Relaxed structures: Fm-3m CdF2(110) on P63mc ZnO(11-20)

3 cells of CdF2(110) on 2 of ZnO(11-20), with [001] along [0001]; the film is strained by −1.9% and −3.3% in the plane and +3.0% along its normal. The learned potential PET-MAD placed the film on the substrate, for up to three pairs of terminations. DFT then relaxed up to 6 Å on each side of the interface, with the rest of the substrate held and the rest of the film rigid, and the same atoms of each slab alone.

The interface (30 Cd, 60 F, 56 O and 56 Zn atoms), relaxed in r2SCAN+rVV10:
202
Lattice="5.2019 0 0 0 11.1961 0 0 0 56" pbc="T T F"
O 3.242 0.98 7.592
O 0.642 4.628 7.595
O 3.242 6.578 7.592
O 0.642 10.227 7.595
Zn 5.065 0.711 7.838
Zn 2.465 4.895 7.84
Zn 5.065 6.309 7.838
Zn 2.465 10.493 7.84
O 0.631 1.843 9.214
Zn 2.601 1.911 9.163
Zn 0 3.692 9.161
O 3.232 3.761 9.213
O 0.631 7.442 9.214
Zn 2.601 7.509 9.163
Zn 0 9.29 9.161
O 3.232 9.359 9.213
O 3.218 0.95 10.81
Zn 5.193 0.916 10.844
O 0.618 4.651 10.811
Zn 2.592 4.683 10.845
O 3.218 6.548 10.81
Zn 5.193 6.514 10.844
O 0.618 10.249 10.811
Zn 2.592 10.281 10.845
O 0.627 1.866 12.433
Zn 2.603 1.866 12.433
Zn 0.002 3.732 12.433
O 3.228 3.732 12.433
O 0.627 7.464 12.433
Zn 2.603 7.464 12.433
Zn 0.002 9.33 12.433
O 3.228 9.33 12.433
Zn 0.002 0.933 14.049
O 3.228 0.933 14.049
O 0.627 4.665 14.049
Zn 2.603 4.665 14.049
Zn 0.002 6.531 14.049
O 3.228 6.531 14.049
O 0.627 10.263 14.049
Zn 2.603 10.263 14.049
O 0.627 1.866 15.665
Zn 2.603 1.866 15.665
Zn 0.002 3.732 15.665
O 3.228 3.732 15.665
O 0.627 7.464 15.665
Zn 2.603 7.464 15.665
Zn 0.002 9.33 15.665
O 3.228 9.33 15.665
Zn 0.002 0.933 17.281
O 3.228 0.933 17.281
O 0.627 4.665 17.281
Zn 2.603 4.665 17.281
Zn 0.002 6.531 17.281
O 3.228 6.531 17.281
O 0.627 10.263 17.281
Zn 2.603 10.263 17.281
O 0.627 1.866 18.897
Zn 2.603 1.866 18.897
Zn 0.002 3.732 18.897
O 3.228 3.732 18.897
O 0.627 7.464 18.897
Zn 2.603 7.464 18.897
Zn 0.002 9.33 18.897
O 3.228 9.33 18.897
Zn 0.002 0.933 20.513
O 3.228 0.933 20.513
O 0.627 4.665 20.513
Zn 2.603 4.665 20.513
Zn 0.002 6.531 20.513
O 3.228 6.531 20.513
O 0.627 10.263 20.513
Zn 2.603 10.263 20.513
O 0.627 1.866 22.129
Zn 2.603 1.866 22.129
Zn 0.002 3.732 22.129
O 3.228 3.732 22.129
O 0.627 7.464 22.129
Zn 2.603 7.464 22.129
Zn 0.002 9.33 22.129
O 3.228 9.33 22.129
O 3.247 0.921 23.713
O 0.632 4.661 23.741
Zn 2.604 4.673 23.733
O 3.244 6.532 23.729
Zn 2.609 10.263 23.74
Zn 0.018 0.925 23.757
Zn 0.016 6.529 23.75
O 0.632 10.247 23.771
Zn 2.62 1.894 25.295
Zn 0.013 3.684 25.342
O 3.243 3.749 25.332
Zn 2.618 7.477 25.316
O 0.652 1.816 25.39
O 0.649 7.488 25.352
O 3.245 9.337 25.361
Zn 0.019 9.354 25.417
O 3.32 0.898 26.846
O 0.632 4.657 26.926
O 3.291 6.579 26.941
Zn 2.589 10.3 26.934
Zn 2.595 4.712 26.962
Zn 0.059 6.499 26.955
Zn 0.074 0.914 27.104
O 0.621 10.191 27.137
Zn 2.659 1.968 28.279
Zn 2.691 7.667 28.395
Zn 5.057 3.697 28.457
O 3.174 3.765 28.503
O 0.752 1.986 28.575
O 0.78 7.323 28.569
Zn 5.119 9.084 28.648
O 3.222 9.523 28.61
F 3.227 1.153 30.107
F 0.117 4.458 30.328
F 3.235 7.455 30.329
Cd 2.186 10.371 30.358
Cd 1.312 6.364 30.545
F 0.423 9.017 30.592
Cd 1.604 2.7 30.765
F 0.743 0.67 31.085
F 2.569 4.642 31.131
F 3.001 10.174 32.358
F 0.318 6.446 32.465
F 2.961 2.505 32.637
Cd 4.16 4.609 32.635
Cd 4.29 8.323 32.633
Cd 4.402 0.814 32.683
F 0.346 2.856 32.66
F 2.946 6.58 32.807
F 0.32 10.103 32.972
F 3.054 0.771 34.598
Cd 1.706 2.717 34.605
F 3.002 4.532 34.612
F 0.358 4.634 34.584
Cd 1.717 6.445 34.642
F 0.381 8.191 34.642
F 3.038 8.418 34.623
F 0.418 0.917 34.651
Cd 1.694 10.171 34.66
Cd 4.312 0.846 36.582
F 0.425 2.713 36.58
F 2.998 2.712 36.582
Cd 4.312 4.578 36.582
F 0.425 6.445 36.58
F 2.998 6.444 36.582
Cd 4.312 8.31 36.582
F 0.425 10.177 36.58
F 2.998 10.176 36.582
F 0.397 0.846 38.54
F 3.026 0.847 38.538
Cd 1.711 2.712 38.54
F 0.397 4.578 38.54
F 3.026 4.579 38.538
Cd 1.711 6.444 38.54
F 0.397 8.31 38.54
F 3.026 8.311 38.538
Cd 1.711 10.176 38.54
Cd 4.312 0.846 40.498
F 0.425 2.713 40.496
F 2.998 2.712 40.498
Cd 4.312 4.578 40.498
F 0.425 6.445 40.496
F 2.998 6.444 40.498
Cd 4.312 8.31 40.498
F 0.425 10.177 40.496
F 2.998 10.176 40.498
F 0.397 0.846 42.457
F 3.026 0.847 42.455
Cd 1.711 2.712 42.457
F 0.397 4.578 42.457
F 3.026 4.579 42.455
Cd 1.711 6.444 42.457
F 0.397 8.31 42.457
F 3.026 8.311 42.455
Cd 1.711 10.176 42.457
Cd 4.312 0.848 44.382
F 0.429 2.714 44.414
F 2.993 2.714 44.413
Cd 4.312 4.58 44.382
F 0.429 6.446 44.414
F 2.993 6.446 44.413
Cd 4.312 8.312 44.382
F 0.429 10.178 44.414
F 2.993 10.178 44.413
F 0.41 0.846 46.323
F 3.013 0.846 46.321
F 0.41 4.578 46.323
F 3.013 4.578 46.321
F 0.41 8.31 46.323
F 3.013 8.31 46.321
Cd 1.712 2.712 46.444
Cd 1.712 6.444 46.444
Cd 1.712 10.176 46.444
Cd 4.309 0.847 48.177
Cd 4.309 4.579 48.177
Cd 4.309 8.311 48.177
F 0.373 2.711 48.354
F 3.043 2.713 48.364
F 0.373 6.443 48.354
F 3.043 6.445 48.364
F 0.373 10.175 48.354
F 3.043 10.177 48.364

The strained slab of Fm-3m CdF2(110) alone (30 Cd and 60 F atoms), relaxed in r2SCAN+rVV10:
90
Lattice="5.2019 0 0 0 11.1961 0 0 0 30.72" pbc="T T F"
F 0.453 0.847 6.532
F 2.984 0.847 6.533
F 0.453 4.58 6.531
F 2.984 4.58 6.532
F 0.453 8.312 6.531
F 2.984 8.311 6.532
Cd 1.719 2.713 6.708
Cd 1.718 6.446 6.708
Cd 1.719 10.177 6.708
Cd 4.32 8.312 8.45
Cd 4.32 0.847 8.45
Cd 4.319 4.58 8.45
F 0.418 2.714 8.553
F 3.019 2.713 8.553
F 0.419 6.446 8.553
F 3.018 6.446 8.553
F 0.42 10.178 8.552
F 3.017 10.177 8.553
F 0.397 0.847 10.462
F 3.038 0.846 10.462
Cd 1.718 2.712 10.497
F 0.399 4.579 10.461
F 3.037 4.578 10.462
Cd 1.718 6.445 10.497
F 0.398 8.31 10.461
F 3.038 8.311 10.461
Cd 1.718 10.177 10.497
Cd 4.319 0.846 12.421
F 0.431 2.713 12.419
F 3.004 2.713 12.421
Cd 4.319 4.578 12.421
F 0.431 6.445 12.419
F 3.004 6.445 12.421
Cd 4.319 8.31 12.421
F 0.431 10.177 12.419
F 3.004 10.177 12.421
F 0.403 0.847 14.38
F 3.032 0.847 14.378
Cd 1.718 2.712 14.38
F 0.403 4.579 14.38
F 3.032 4.579 14.378
Cd 1.718 6.444 14.38
F 0.403 8.311 14.38
F 3.032 8.311 14.378
Cd 1.718 10.176 14.38
Cd 4.319 0.846 16.338
F 0.431 2.713 16.336
F 3.004 2.713 16.338
Cd 4.319 4.578 16.338
F 0.431 6.445 16.336
F 3.004 6.445 16.338
Cd 4.319 8.31 16.338
F 0.431 10.177 16.336
F 3.004 10.177 16.338
F 0.403 0.847 18.296
F 3.032 0.847 18.294
Cd 1.718 2.712 18.296
F 0.403 4.579 18.296
F 3.032 4.579 18.294
Cd 1.718 6.444 18.296
F 0.403 8.311 18.296
F 3.032 8.311 18.294
Cd 1.718 10.176 18.296
Cd 4.318 0.848 20.222
Cd 4.318 4.58 20.222
Cd 4.318 8.312 20.222
F 0.435 2.715 20.253
F 2.999 2.715 20.253
F 0.435 6.447 20.253
F 2.999 6.447 20.253
F 0.435 10.179 20.253
F 2.999 10.179 20.253
F 0.416 0.847 22.163
F 3.019 0.847 22.16
F 0.416 4.579 22.163
F 3.019 4.579 22.16
F 0.416 8.311 22.163
F 3.019 8.311 22.16
Cd 1.719 2.713 22.283
Cd 1.719 6.445 22.283
Cd 1.719 10.177 22.283
Cd 4.316 0.847 24.016
Cd 4.316 4.579 24.016
Cd 4.316 8.311 24.016
F 0.379 2.711 24.194
F 3.05 2.713 24.203
F 0.379 6.443 24.194
F 3.05 6.445 24.203
F 0.379 10.175 24.194
F 3.05 10.178 24.203
